Relaxed structures: Cmcm NiB(110) on Pmc21 AlInN2(100) [wurtzite (11-20)]

8 cells of NiB(110) on 3 of AlInN2(100), with [1-10] along [01-1]; the film is strained by +3.5% and −3.6% in the plane and +0.3% along its normal. The learned potential PET-MAD placed the film on the substrate, for up to three pairs of terminations. DFT then relaxed up to 6 Å on each side of the interface, with the rest of the substrate held and the rest of the film rigid, and the same atoms of each slab alone.

The interface (36 Al, 64 B, 36 In, 72 N and 64 Ni atoms), relaxed in r2SCAN+rVV10:
272
Lattice="5.3682 5.7621 0 -10.7364 5.7621 0 0 0 43.2" pbc="T T F"
N -3.545 2.096 6.9
N 1.824 2.096 6.9
N -6.229 3.668 6.899
N -0.86 3.668 6.899
N -3.545 7.858 6.9
N -6.229 9.431 6.899
Al 0.074 2.176 7.214
Al -2.609 3.588 7.214
Al 2.759 3.588 7.214
Al -5.294 7.938 7.214
Al 0.074 7.938 7.214
Al -2.609 9.351 7.214
In -5.394 4.79 8.485
In -0.026 4.79 8.485
In -8.078 6.738 8.484
In -2.71 6.738 8.484
In 2.658 6.738 8.484
In -5.394 10.552 8.485
N -0.536 1.093 8.607
N -8.587 4.671 8.607
N -3.219 4.671 8.607
N 2.15 4.671 8.607
N -5.904 6.856 8.607
N -0.536 6.856 8.607
Al 0.015 1.969 10.243
N -3.467 2.084 10.195
N 1.902 2.084 10.195
N -6.149 3.679 10.194
N -0.781 3.679 10.194
Al -2.668 3.794 10.243
Al 2.7 3.794 10.243
Al -5.353 7.731 10.243
Al 0.015 7.731 10.243
N -3.467 7.846 10.195
N -6.149 9.441 10.194
Al -2.668 9.556 10.243
N -0.499 1.093 11.856
N -8.551 4.669 11.856
In -5.364 4.748 11.856
N -3.183 4.669 11.856
In 0.004 4.748 11.856
N 2.185 4.669 11.856
In -8.048 6.776 11.856
In -2.68 6.776 11.856
In 2.688 6.776 11.856
N -5.867 6.855 11.856
N -0.499 6.855 11.856
In -5.364 10.511 11.856
Al 0.011 1.957 13.5
N -3.481 2.109 13.5
N 1.888 2.109 13.5
N -6.165 3.653 13.5
N -0.796 3.653 13.5
Al -2.673 3.805 13.5
Al 2.695 3.805 13.5
Al -5.357 7.719 13.5
Al 0.011 7.719 13.5
N -3.481 7.871 13.5
N -6.165 9.415 13.5
Al -2.673 9.568 13.5
N -0.499 1.093 15.144
N -8.551 4.669 15.144
In -5.364 4.748 15.144
N -3.183 4.669 15.144
In 0.004 4.748 15.144
N 2.185 4.669 15.144
In -8.048 6.776 15.144
In -2.68 6.776 15.144
In 2.688 6.776 15.144
N -5.867 6.855 15.144
N -0.499 6.855 15.144
In -5.364 10.511 15.144
Al 0.011 1.957 16.788
N -3.481 2.109 16.788
N 1.888 2.109 16.788
N -6.165 3.653 16.788
N -0.796 3.653 16.788
Al -2.673 3.805 16.788
Al 2.695 3.805 16.788
Al -5.357 7.719 16.788
Al 0.011 7.719 16.788
N -3.481 7.871 16.788
N -6.165 9.415 16.788
Al -2.673 9.568 16.788
N -0.499 1.093 18.432
N -8.551 4.669 18.432
In -5.364 4.748 18.432
N -3.183 4.669 18.432
In 0.004 4.748 18.432
N 2.185 4.669 18.432
In -8.048 6.776 18.432
In -2.68 6.776 18.432
In 2.688 6.776 18.432
N -5.867 6.855 18.432
N -0.499 6.855 18.432
In -5.364 10.511 18.432
Al 0.011 1.957 20.076
N -3.481 2.109 20.076
N 1.888 2.109 20.076
N -6.165 3.653 20.076
N -0.796 3.653 20.076
Al -2.673 3.805 20.076
Al 2.695 3.805 20.076
Al -5.357 7.719 20.076
Al 0.011 7.719 20.076
N -3.481 7.871 20.076
N -6.165 9.415 20.076
Al -2.673 9.568 20.076
N -0.519 1.078 21.683
N -8.569 4.666 21.69
In -5.374 4.742 21.728
N -3.195 4.677 21.724
In -0.015 4.743 21.738
N 2.161 4.682 21.68
In -8.06 6.766 21.723
N -5.877 6.837 21.694
In -2.687 6.776 21.722
N -0.509 6.849 21.708
In 2.675 6.779 21.726
In -5.378 10.508 21.734
Al -0.038 1.915 23.33
N 1.83 2.131 23.348
Al 2.659 3.812 23.302
Al -5.375 7.685 23.34
Al 0.017 7.71 23.345
N -6.209 9.361 23.336
Al -2.719 9.574 23.335
N -3.496 2.14 23.356
N -6.204 3.631 23.368
N -0.842 3.622 23.372
Al -2.712 3.828 23.386
N -3.492 7.856 23.398
N -0.59 0.949 24.844
N 2.098 4.713 24.838
N -8.7 4.778 24.799
N -5.949 6.794 24.889
N -0.449 6.819 24.939
N -3.213 4.671 25.049
In -8.112 6.844 24.981
In -2.587 6.815 25.006
In 2.633 6.831 25.032
In -0.041 4.622 25.052
In -5.482 4.666 25.053
In -5.491 10.374 25.056
Ni -2.073 3.748 26.649
Ni -6.031 7.866 26.604
Ni -0.048 1.49 26.663
Ni 2.696 4.295 26.665
Ni 0.592 6.633 26.713
Ni -8.675 4.957 26.751
Ni -3.955 5.734 26.848
Ni -1.307 8.654 26.806
B -3.314 2.177 27.305
B 1.362 2.861 27.322
B -4.669 9.283 27.346
B -5.326 4.305 27.446
B -0.653 5.067 27.42
B -7.352 6.454 27.441
B -2.649 7.209 27.445
B 4.033 5.732 27.46
B -0.313 3.303 27.56
B -9.057 6.858 27.603
B -6.337 9.726 27.594
B -7.003 4.691 27.721
B 2.364 6.151 27.654
B -4.357 7.57 27.672
B 0.405 8.349 27.72
B -2.283 5.443 27.808
Ni -1.681 1.862 28.493
Ni 1.028 4.695 28.496
Ni -5.674 6.126 28.538
Ni -7.694 8.28 28.473
Ni -5.012 11.139 28.507
Ni -3.638 3.945 28.594
Ni -0.974 6.87 28.6
Ni -3.001 8.988 28.551
Ni 0.694 2.105 29.3
Ni 3.379 4.98 29.348
Ni -8.048 5.733 29.338
Ni 1.383 7.158 29.326
Ni -5.367 8.614 29.335
Ni -6.017 3.58 29.373
Ni -1.293 4.279 29.36
Ni -3.332 6.458 29.369
B -0.623 0.706 30.053
B -2.626 2.857 30.094
B 2.057 3.574 30.061
B -4.648 5.028 30.106
B 0.064 5.745 30.088
B -6.668 7.195 30.075
B -1.971 7.915 30.111
B -3.988 10.069 30.09
B 0.408 3.992 30.445
B 3.091 6.879 30.436
B -8.334 7.605 30.433
B -4.293 3.278 30.483
B -6.316 5.453 30.463
B -1.607 6.162 30.483
B -3.636 8.333 30.467
B -5.649 10.483 30.452
Ni -0.909 2.567 31.232
Ni -2.929 4.744 31.249
Ni 1.768 5.457 31.235
Ni -9.652 6.181 31.228
Ni -4.95 6.911 31.242
Ni -0.24 7.621 31.241
Ni -6.964 9.056 31.239
Ni -2.268 9.794 31.245
Ni -3.268 2.189 32.031
Ni 1.429 2.909 32.031
Ni -5.281 4.35 32.031
Ni -0.584 5.07 32.031
Ni 4.113 5.79 32.031
Ni -7.294 6.511 32.031
Ni -2.597 7.231 32.031
Ni -4.61 9.392 32.031
B 0.113 1.493 32.792
B -1.9 3.654 32.792
B 2.797 4.374 32.792
B -8.611 5.094 32.792
B -3.913 5.815 32.792
B 0.784 6.535 32.792
B -5.926 7.976 32.792
B -1.229 8.696 32.792
B -1.554 1.895 33.166
B -3.567 4.056 33.166
B 1.131 4.776 33.166
B -5.58 6.216 33.166
B -0.883 6.936 33.166
B -7.593 8.377 33.166
B -2.896 9.097 33.166
B -4.909 11.258 33.166
Ni -0.19 3.336 33.898
Ni -6.9 4.776 33.898
Ni -2.203 5.496 33.898
Ni 2.494 6.217 33.898
Ni -8.913 6.937 33.898
Ni -4.216 7.657 33.898
Ni 0.481 8.377 33.898
Ni -6.229 9.818 33.898
Ni -0.498 0.828 34.696
Ni -2.511 2.989 34.696
Ni 2.186 3.709 34.696
Ni -4.524 5.15 34.696
Ni 0.173 5.87 34.696
Ni -6.537 7.311 34.696
Ni -1.84 8.031 34.696
Ni -3.853 10.192 34.696
B 0.788 2.22 35.631
B -5.923 3.66 35.631
B -1.226 4.38 35.631
B 3.472 5.101 35.631
B -7.936 5.821 35.631
B -3.239 6.541 35.631
B 1.458 7.261 35.631
B -5.252 8.702 35.631
B -0.883 2.629 35.886
B -2.897 4.79 35.886
B 1.801 5.51 35.886
B -9.607 6.23 35.886
B -4.91 6.95 35.886
B -0.212 7.671 35.886
B -6.923 9.111 35.886
B -2.226 9.832 35.886
Ni -4.182 3.322 36.358
Ni 0.515 4.043 36.358
Ni -6.195 5.483 36.358
Ni -1.498 6.203 36.358
Ni 3.199 6.924 36.358
Ni -8.208 7.644 36.358
Ni -3.511 8.364 36.358
Ni -5.524 10.525 36.358

The strained slab of Cmcm NiB(110) alone (64 B and 64 Ni atoms), relaxed in r2SCAN+rVV10:
128
Lattice="5.3682 5.7621 0 -10.7364 5.7621 0 0 0 23.04" pbc="T T F"
Ni 0.014 1.437 6.791
Ni -1.997 3.595 6.791
Ni 2.7 4.315 6.791
Ni -8.708 5.036 6.79
Ni -4.012 5.758 6.79
Ni 0.685 6.478 6.79
Ni -6.025 7.918 6.791
Ni -1.327 8.637 6.791
B -3.28 2.121 7.241
B 1.418 2.841 7.241
B -5.294 4.283 7.241
B -0.598 5.005 7.241
B 4.099 5.724 7.241
B -7.308 6.444 7.241
B -2.61 7.163 7.241
B -4.623 9.325 7.241
B -0.221 3.294 7.401
B -6.935 4.731 7.408
B -2.241 5.449 7.415
B 2.456 6.169 7.414
B -8.951 6.889 7.414
B -4.251 7.613 7.407
B 0.448 8.334 7.406
B -6.263 9.774 7.407
Ni -1.667 1.758 8.422
Ni -3.679 3.921 8.421
Ni 1.018 4.642 8.421
Ni -5.693 6.081 8.421
Ni -0.996 6.801 8.422
Ni -7.705 8.241 8.422
Ni -3.008 8.962 8.421
Ni -5.022 11.124 8.421
Ni 0.696 2.136 9.253
Ni -6.014 3.576 9.253
Ni -1.317 4.297 9.253
Ni 3.38 5.017 9.253
Ni -8.028 5.737 9.253
Ni -3.33 6.457 9.253
Ni 1.367 7.178 9.253
Ni -5.343 8.618 9.253
B -0.611 0.701 9.964
B -2.624 2.862 9.964
B 2.073 3.582 9.963
B -4.638 5.023 9.964
B 0.06 5.743 9.964
B -6.65 7.184 9.964
B -1.953 7.904 9.964
B -3.966 10.065 9.963
B -4.296 3.278 10.34
B 0.401 3.998 10.339
B -6.309 5.439 10.34
B -1.612 6.159 10.34
B 3.085 6.879 10.34
B -8.322 7.6 10.34
B -3.625 8.32 10.34
B -5.638 10.48 10.34
Ni -0.914 2.574 11.138
Ni -2.927 4.734 11.139
Ni 1.77 5.455 11.139
Ni -9.637 6.175 11.139
Ni -4.94 6.895 11.138
Ni -0.243 7.616 11.139
Ni -6.953 9.056 11.138
Ni -2.256 9.776 11.138
Ni -3.264 2.191 11.916
Ni 1.434 2.911 11.916
Ni -5.277 4.351 11.916
Ni -0.58 5.072 11.916
Ni 4.118 5.792 11.916
Ni -7.29 6.512 11.916
Ni -2.593 7.232 11.916
Ni -4.606 9.393 11.916
B 0.117 1.495 12.677
B -1.896 3.655 12.677
B 2.801 4.376 12.677
B -8.606 5.096 12.677
B -3.909 5.816 12.677
B 0.788 6.537 12.677
B -5.922 7.977 12.677
B -1.225 8.697 12.677
B -1.549 1.896 13.052
B -3.562 4.057 13.052
B 1.135 4.777 13.052
B -5.575 6.218 13.052
B -0.878 6.938 13.052
B -7.589 8.379 13.052
B -2.891 9.099 13.052
B -4.904 11.26 13.052
Ni -0.186 3.337 13.783
Ni -6.896 4.778 13.783
Ni -2.199 5.498 13.783
Ni 2.498 6.218 13.783
Ni -8.909 6.938 13.783
Ni -4.212 7.659 13.783
Ni 0.485 8.379 13.783
Ni -6.225 9.819 13.783
Ni -0.494 0.83 14.581
Ni -2.507 2.991 14.581
Ni 2.19 3.711 14.581
Ni -4.52 5.152 14.581
Ni 0.177 5.872 14.581
Ni -6.533 7.312 14.581
Ni -1.836 8.033 14.581
Ni -3.849 10.193 14.581
B 0.792 2.221 15.517
B -5.919 3.662 15.517
B -1.221 4.382 15.517
B 3.476 5.102 15.517
B -7.932 5.822 15.517
B -3.235 6.543 15.517
B 1.463 7.263 15.517
B -5.247 8.704 15.517
B -0.879 2.631 15.771
B -2.892 4.791 15.771
B 1.805 5.512 15.771
B -9.603 6.232 15.771
B -4.905 6.952 15.771
B -0.208 7.672 15.771
B -6.919 9.113 15.771
B -2.221 9.833 15.771
Ni -2.165 1.163 16.243
Ni -4.178 3.324 16.243
Ni 0.519 4.044 16.243
Ni -6.191 5.485 16.243
Ni -1.494 6.205 16.243
Ni -8.204 7.646 16.243
Ni -3.507 8.366 16.243
Ni -5.52 10.527 16.243

The interface (36 Al, 64 B, 36 In, 72 N and 64 Ni atoms), relaxed in r2SCAN+rVV10:
272
Lattice="5.3682 5.7621 0 -10.7364 5.7621 0 0 0 43.2" pbc="T T F"
N -0.557 1.071 7.055
N -8.611 4.695 7.057
N -3.243 4.695 7.057
N 2.125 4.695 7.057
In -5.298 4.851 7.094
In 0.07 4.851 7.094
In -7.981 6.677 7.096
In -2.613 6.677 7.096
In 2.756 6.677 7.096
N -5.925 6.833 7.055
N -0.557 6.833 7.055
In -5.298 10.613 7.094
Al -0.011 1.951 8.616
N -3.499 2.113 8.6
N 1.87 2.113 8.6
N -6.182 3.653 8.599
N -0.814 3.653 8.599
Al -2.695 3.813 8.616
Al 2.674 3.813 8.616
Al -5.379 7.714 8.616
Al -0.011 7.714 8.616
N -3.499 7.875 8.6
N -6.182 9.415 8.599
Al -2.695 9.576 8.616
N -0.51 1.095 10.283
N -8.561 4.669 10.284
N -3.193 4.669 10.284
N 2.175 4.669 10.284
In -5.377 4.753 10.28
In -0.009 4.753 10.28
In -8.062 6.772 10.279
In -2.693 6.772 10.279
In 2.675 6.772 10.279
N -5.878 6.857 10.283
N -0.51 6.857 10.283
In -5.377 10.515 10.28
Al 0.011 1.957 11.915
N -3.481 2.109 11.915
N 1.888 2.109 11.915
N -6.165 3.653 11.915
N -0.796 3.653 11.915
Al -2.673 3.805 11.915
Al 2.695 3.805 11.915
Al -5.357 7.719 11.915
Al 0.011 7.719 11.915
N -3.481 7.871 11.915
N -6.165 9.415 11.915
Al -2.673 9.568 11.915
N -0.499 1.093 13.559
N -8.551 4.669 13.559
In -5.364 4.748 13.559
N -3.183 4.669 13.559
In 0.004 4.748 13.559
N 2.185 4.669 13.559
In -8.048 6.776 13.559
In -2.68 6.776 13.559
In 2.688 6.776 13.559
N -5.867 6.855 13.559
N -0.499 6.855 13.559
In -5.364 10.511 13.559
Al 0.011 1.957 15.203
N -3.481 2.109 15.203
N 1.888 2.109 15.203
N -6.165 3.653 15.203
N -0.796 3.653 15.203
Al -2.673 3.805 15.203
Al 2.695 3.805 15.203
Al -5.357 7.719 15.203
Al 0.011 7.719 15.203
N -3.481 7.871 15.203
N -6.165 9.415 15.203
Al -2.673 9.568 15.203
N -0.499 1.093 16.847
N -8.551 4.669 16.847
In -5.364 4.748 16.847
N -3.183 4.669 16.847
In 0.004 4.748 16.847
N 2.185 4.669 16.847
In -8.048 6.776 16.847
In -2.68 6.776 16.847
In 2.688 6.776 16.847
N -5.867 6.855 16.847
N -0.499 6.855 16.847
In -5.364 10.511 16.847
Al 0.011 1.957 18.491
N -3.481 2.109 18.491
N 1.888 2.109 18.491
N -6.165 3.653 18.491
N -0.796 3.653 18.491
Al -2.673 3.805 18.491
Al 2.695 3.805 18.491
Al -5.357 7.719 18.491
Al 0.011 7.719 18.491
N -3.481 7.871 18.491
N -6.165 9.415 18.491
Al -2.673 9.568 18.491
N -0.499 1.093 20.135
N -8.551 4.669 20.135
In -5.364 4.748 20.135
N -3.183 4.669 20.135
In 0.004 4.748 20.135
N 2.185 4.669 20.135
In -8.048 6.776 20.135
In -2.68 6.776 20.135
In 2.688 6.776 20.135
N -5.867 6.855 20.135
N -0.499 6.855 20.135
In -5.364 10.511 20.135
Al -2.677 9.557 21.75
Al 0.007 1.948 21.753
N -3.476 2.096 21.809
N 1.886 2.114 21.769
N -6.16 3.66 21.778
N -0.789 3.654 21.773
Al -2.659 3.791 21.758
Al 2.706 3.803 21.771
Al -5.348 7.734 21.768
Al 0.013 7.732 21.753
N -3.467 7.85 21.784
N -6.14 9.442 21.868
N -0.578 1.013 23.311
N -8.576 4.697 23.345
N -5.911 6.824 23.348
N -3.151 4.67 23.397
N 2.148 4.674 23.384
In -5.316 4.764 23.41
In -0.02 4.767 23.43
In -8.064 6.751 23.408
N -0.517 6.869 23.385
In -2.685 6.759 23.466
In 2.645 6.754 23.492
In -5.377 10.474 23.616
N -3.66 8.032 24.831
Al -0.098 1.827 24.921
Al -2.638 9.554 24.862
N 1.728 2.029 24.953
N -0.752 3.56 24.984
Al 2.422 3.741 24.979
N -6.163 3.75 25.037
Al -2.579 3.804 24.988
Al -5.425 7.571 24.991
Al -0.061 7.756 24.978
N -3.534 2.16 25.125
N -6.469 9.152 25.358
Ni -5.59 10.621 26.393
Ni -6.245 5.273 26.523
Ni 3.065 6.885 26.537
Ni 0.366 4.002 26.585
Ni -4.239 3.229 26.722
Ni -1.546 6.144 26.685
Ni -8.309 7.426 26.706
Ni -3.532 8.182 26.745
B -6.837 8.924 26.826
B 1.867 5.291 27.032
B -2.865 4.673 27.179
B -9.614 6.038 27.192
B -4.904 6.749 27.162
B -0.914 2.523 27.273
B -0.191 7.498 27.278
B -2.199 9.649 27.284
B -0.546 0.797 27.366
B 2.202 3.561 27.441
B -3.908 10.076 27.373
B 0.211 5.775 27.478
B -6.572 7.131 27.488
B -4.553 5.043 27.556
B -1.834 7.906 27.632
B -2.539 2.885 27.661
Ni 3.482 5.022 28.293
Ni -7.922 5.67 28.345
Ni -5.326 8.635 28.297
Ni 0.749 2.118 28.38
Ni -5.903 3.573 28.438
Ni -1.218 4.326 28.435
Ni -3.23 6.422 28.43
Ni 1.481 7.146 28.435
Ni 1.167 4.569 29.105
Ni -7.626 8.169 29.13
Ni -4.918 11.091 29.147
Ni -1.547 1.705 29.218
Ni -3.56 3.906 29.197
Ni -5.606 6.071 29.168
Ni -0.868 6.764 29.213
Ni -2.933 8.938 29.175
B -0.182 3.187 29.92
B -6.914 4.63 29.933
B 2.504 6.033 29.9
B -8.916 6.779 29.906
B -4.241 7.522 29.922
B 0.488 8.221 29.945
B -6.242 9.664 29.863
B -2.207 5.35 29.954
B 0.155 1.422 30.297
B -1.848 3.598 30.315
B 2.845 4.307 30.253
B -8.58 5.039 30.286
B -3.877 5.779 30.318
B 0.848 6.462 30.314
B -5.902 7.932 30.264
B -1.192 8.643 30.315
Ni -3.17 2.18 31.084
Ni 1.526 2.891 31.055
Ni -5.186 4.35 31.07
Ni -0.466 5.045 31.062
Ni 4.216 5.753 31.071
Ni -7.201 6.493 31.069
Ni -2.508 7.23 31.079
Ni -4.531 9.387 31.061
Ni -0.823 2.506 31.865
Ni -2.836 4.667 31.865
Ni 1.861 5.387 31.865
Ni -9.546 6.108 31.865
Ni -4.849 6.828 31.865
Ni -0.152 7.548 31.865
Ni -6.862 8.989 31.865
Ni -2.165 9.709 31.865
B -4.153 3.251 32.627
B 0.544 3.971 32.627
B -6.166 5.412 32.627
B -1.469 6.132 32.627
B 3.228 6.852 32.627
B -8.179 7.573 32.627
B -3.482 8.293 32.627
B -5.495 10.454 32.627
B 0.891 2.212 33.001
B -5.819 3.653 33.001
B -1.122 4.373 33.001
B 3.575 5.093 33.001
B -7.832 5.813 33.001
B -3.135 6.534 33.001
B 1.562 7.254 33.001
B -5.148 8.694 33.001
Ni -0.429 0.772 33.732
Ni -2.442 2.933 33.732
Ni 2.255 3.653 33.732
Ni -4.456 5.093 33.732
Ni 0.242 5.814 33.732
Ni -6.469 7.254 33.732
Ni -1.771 7.974 33.732
Ni -3.785 10.135 33.732
Ni -4.763 2.586 34.53
Ni -0.066 3.306 34.53
Ni -6.776 4.747 34.53
Ni -2.079 5.467 34.53
Ni 2.618 6.187 34.53
Ni -8.79 6.908 34.53
Ni -4.092 7.628 34.53
Ni -6.105 9.789 34.53
B -1.465 1.817 35.466
B -3.478 3.978 35.466
B 1.219 4.698 35.466
B -5.491 6.138 35.466
B -0.794 6.859 35.466
B -7.504 8.299 35.466
B -2.807 9.019 35.466
B -4.82 11.18 35.466
B -3.136 2.226 35.721
B 1.561 2.946 35.721
B -5.149 4.387 35.721
B -0.452 5.107 35.721
B 4.245 5.827 35.721
B -7.162 6.548 35.721
B -2.465 7.268 35.721
B -4.478 9.429 35.721
Ni 0.276 1.479 36.192
Ni -1.737 3.64 36.192
Ni 2.96 4.36 36.192
Ni -8.447 5.08 36.192
Ni -3.75 5.801 36.192
Ni 0.947 6.521 36.192
Ni -5.763 7.961 36.192
Ni -1.066 8.682 36.192
